Relaxed structures: P42/nmc ZrO2(100) on Fm-3m Mg2Si(110)

3 cells of ZrO2(100) on 2 of Mg2Si(110), with [011] along [001]; the film is strained by +1.5% and −0.8% in the plane and −0.5% along its normal. The learned potential PET-MAD placed the film on the substrate, for up to three pairs of terminations. DFT then relaxed up to 6 Å on each side of the interface, with the rest of the substrate held and the rest of the film rigid, and the same atoms of each slab alone.

The interface (40 Mg, 66 O, 20 Si and 33 Zr atoms), relaxed in r2SCAN+rVV10:
159
Lattice="0 6.3218 0 -8.9404 0 0 0 0 56" pbc="T T F"
Si -6.707 3.16 7.594
Si -2.237 3.16 7.594
Mg -4.471 1.705 7.708
Mg -0.001 1.705 7.708
Mg -4.471 4.61 7.714
Mg -0.001 4.61 7.714
Si -8.939 0.001 9.81
Si -4.469 0.001 9.81
Mg -6.704 1.607 9.831
Mg -2.234 1.607 9.831
Mg -6.704 4.716 9.832
Mg -2.233 4.716 9.832
Mg -4.47 1.58 12.084
Mg 0 1.58 12.084
Si -6.705 3.161 12.084
Si -2.235 3.161 12.084
Mg -4.47 4.741 12.084
Mg 0 4.741 12.084
Si -4.47 0 14.319
Si 0 0 14.319
Mg -6.705 1.58 14.319
Mg -2.235 1.58 14.319
Mg -6.705 4.741 14.319
Mg -2.235 4.741 14.319
Mg -4.47 1.58 16.554
Mg 0 1.58 16.554
Si -6.705 3.161 16.554
Si -2.235 3.161 16.554
Mg -4.47 4.741 16.554
Mg 0 4.741 16.554
Si -4.47 0 18.789
Si 0 0 18.789
Mg -6.705 1.58 18.789
Mg -2.235 1.58 18.789
Mg -6.705 4.741 18.789
Mg -2.235 4.741 18.789
Mg -4.47 1.58 21.024
Mg 0 1.58 21.024
Si -6.705 3.161 21.024
Si -2.235 3.161 21.024
Mg -4.47 4.741 21.024
Mg 0 4.741 21.024
Mg -6.731 4.721 23.236
Si -0.015 0 23.277
Mg -6.728 1.561 23.264
Mg -2.239 1.589 23.276
Mg -2.238 4.745 23.291
Si -4.482 6.313 23.267
Mg -4.573 4.69 25.447
Mg -4.449 1.579 25.532
Si -6.744 3.092 25.462
Mg -8.887 4.673 25.479
Mg -0.118 1.485 25.628
Si -2.256 3.137 25.575
Mg -2.268 5.133 27.222
Si -4.507 0.049 27.725
Mg -6.688 1.506 27.707
Mg -6.676 4.638 27.764
Si -8.922 6.156 27.874
Mg -1.849 1.527 28.618
O -6.768 3.061 28.898
O -1.026 2.734 30.108
O -2.407 0.469 30.334
Zr -4.56 0.14 30.432
Zr -7.76 2.665 30.495
O -3.744 4.567 30.542
O -6.584 0.804 30.583
Zr -1.536 4.74 30.577
O -8.36 4.662 30.82
Zr -1.75 1.516 32.002
O -4.055 1.561 31.99
O -6.559 3.246 32.095
Zr -7.528 6.013 32.12
O -8.572 1.528 32.199
O -2.264 3.509 32.314
Zr -4.46 3.735 32.327
O -5.436 5.593 32.267
O -1.092 5.782 32.278
O -6.636 0.815 33.945
O -2.31 0.97 33.928
O -8.041 4.975 33.899
O -3.618 4.988 33.945
Zr -4.526 0.619 33.972
Zr -7.477 2.718 33.965
Zr -1.482 4.705 34.028
O -5.066 2.815 34.072
O -0.562 2.937 34.194
O -8.386 1.436 35.767
O -3.91 1.443 35.767
Zr -1.527 1.654 35.767
O -2.426 3.543 35.767
O -6.89 3.55 35.767
Zr -4.507 3.762 35.767
O -5.406 5.651 35.767
O -0.93 5.658 35.767
Zr -7.487 5.869 35.767
Zr -4.513 0.587 37.556
O -6.593 0.804 37.555
O -2.127 0.795 37.555
Zr -7.493 2.694 37.556
O -5.107 2.903 37.555
O -0.633 2.911 37.555
Zr -1.533 4.802 37.556
O -8.087 5.01 37.555
O -3.613 5.018 37.555
O -8.386 1.436 39.343
O -3.91 1.443 39.343
Zr -1.527 1.654 39.343
O -2.426 3.543 39.343
O -6.89 3.55 39.343
Zr -4.507 3.762 39.343
O -5.406 5.651 39.343
O -0.93 5.658 39.343
Zr -7.487 5.869 39.343
Zr -4.513 0.587 41.132
O -6.593 0.804 41.131
O -2.127 0.795 41.131
Zr -7.493 2.694 41.132
O -5.107 2.903 41.131
O -0.633 2.911 41.131
Zr -1.533 4.802 41.132
O -8.087 5.01 41.131
O -3.613 5.018 41.131
O -8.386 1.436 42.92
O -3.91 1.443 42.92
Zr -1.527 1.654 42.92
O -2.426 3.543 42.92
O -6.89 3.55 42.92
Zr -4.507 3.762 42.92
O -5.406 5.651 42.92
O -0.93 5.658 42.92
Zr -7.487 5.869 42.92
Zr -4.548 0.549 44.6
O -6.571 0.844 44.594
Zr -7.528 2.656 44.6
O -0.611 2.951 44.594
Zr -1.568 4.763 44.6
O -3.591 5.059 44.594
O -2.106 0.825 44.746
O -5.086 2.932 44.746
O -8.066 5.04 44.746
O -8.511 1.255 46.532
O -4.018 1.286 46.511
O -6.998 3.393 46.511
O -2.551 3.363 46.532
O -5.531 5.47 46.532
O -1.038 5.501 46.511
Zr -1.744 1.342 46.779
Zr -4.724 3.449 46.779
Zr -7.704 5.557 46.779
Zr -4.754 0.25 48.056
Zr -7.734 2.358 48.056
Zr -1.774 4.465 48.056
O -2.498 0.275 48.33
O -5.478 2.382 48.33
O -8.458 4.489 48.33
O -6.884 0.395 48.374
O -0.924 2.502 48.374
O -3.904 4.609 48.374

The strained slab of P42/nmc ZrO2(100) alone (66 O and 33 Zr atoms), relaxed in r2SCAN+rVV10:
99
Lattice="0 6.3218 0 -8.9404 0 0 0 0 32" pbc="T T F"
O -2.536 0.256 7.029
O -6.925 0.372 6.985
O -5.516 2.363 7.029
O -0.965 2.479 6.985
O -8.496 4.47 7.029
O -3.945 4.587 6.985
Zr -4.785 0.238 7.294
Zr -7.765 2.345 7.294
Zr -1.804 4.453 7.294
Zr -1.776 1.331 8.574
Zr -4.756 3.439 8.574
Zr -7.737 5.546 8.574
O -8.536 1.255 8.827
O -4.042 1.288 8.83
O -7.022 3.395 8.83
O -2.575 3.363 8.827
O -5.556 5.47 8.827
O -1.062 5.502 8.83
O -2.152 0.798 10.599
O -5.132 2.906 10.599
O -8.112 5.013 10.599
Zr -4.584 0.525 10.734
O -6.613 0.816 10.743
Zr -7.564 2.633 10.734
O -0.653 2.923 10.743
Zr -1.604 4.74 10.734
O -3.633 5.03 10.743
O -8.423 1.416 12.423
O -3.947 1.423 12.423
Zr -1.564 1.634 12.423
O -6.928 3.53 12.423
O -2.463 3.523 12.423
Zr -4.544 3.741 12.423
O -5.443 5.63 12.423
O -0.967 5.637 12.423
Zr -7.524 5.848 12.423
Zr -4.55 0.567 14.212
O -6.631 0.783 14.211
O -2.164 0.775 14.211
Zr -7.53 2.674 14.212
O -5.144 2.882 14.211
O -0.671 2.89 14.211
Zr -1.57 4.781 14.212
O -8.124 4.989 14.211
O -3.651 4.998 14.211
O -8.423 1.416 15.999
O -3.947 1.423 15.999
Zr -1.564 1.634 15.999
O -6.928 3.53 15.999
O -2.463 3.523 15.999
Zr -4.544 3.741 15.999
O -5.443 5.63 15.999
O -0.967 5.637 15.999
Zr -7.524 5.848 15.999
Zr -4.55 0.567 17.788
O -6.631 0.783 17.787
O -2.164 0.775 17.787
Zr -7.53 2.674 17.788
O -5.144 2.882 17.787
O -0.671 2.89 17.787
Zr -1.57 4.781 17.788
O -8.124 4.989 17.787
O -3.651 4.998 17.787
O -8.423 1.416 19.576
O -3.947 1.423 19.576
Zr -1.564 1.634 19.576
O -6.928 3.53 19.576
O -2.463 3.523 19.576
Zr -4.544 3.741 19.576
O -5.443 5.63 19.576
O -0.967 5.637 19.576
Zr -7.524 5.848 19.576
Zr -4.585 0.528 21.256
O -6.608 0.824 21.25
Zr -7.565 2.636 21.256
O -0.648 2.931 21.25
Zr -1.605 4.743 21.256
O -3.628 5.038 21.25
O -2.143 0.805 21.402
O -5.123 2.912 21.402
O -8.104 5.019 21.402
O -8.548 1.235 23.188
O -4.056 1.266 23.167
O -2.588 3.342 23.188
O -7.036 3.373 23.167
O -5.568 5.449 23.188
O -1.075 5.48 23.167
Zr -1.782 1.322 23.435
Zr -4.762 3.429 23.435
Zr -7.742 5.536 23.435
Zr -4.792 0.23 24.711
Zr -7.772 2.337 24.711
Zr -1.812 4.444 24.711
O -2.535 0.255 24.986
O -6.921 0.374 25.03
O -5.515 2.362 24.986
O -0.961 2.482 25.03
O -8.495 4.469 24.986
O -3.941 4.589 25.03
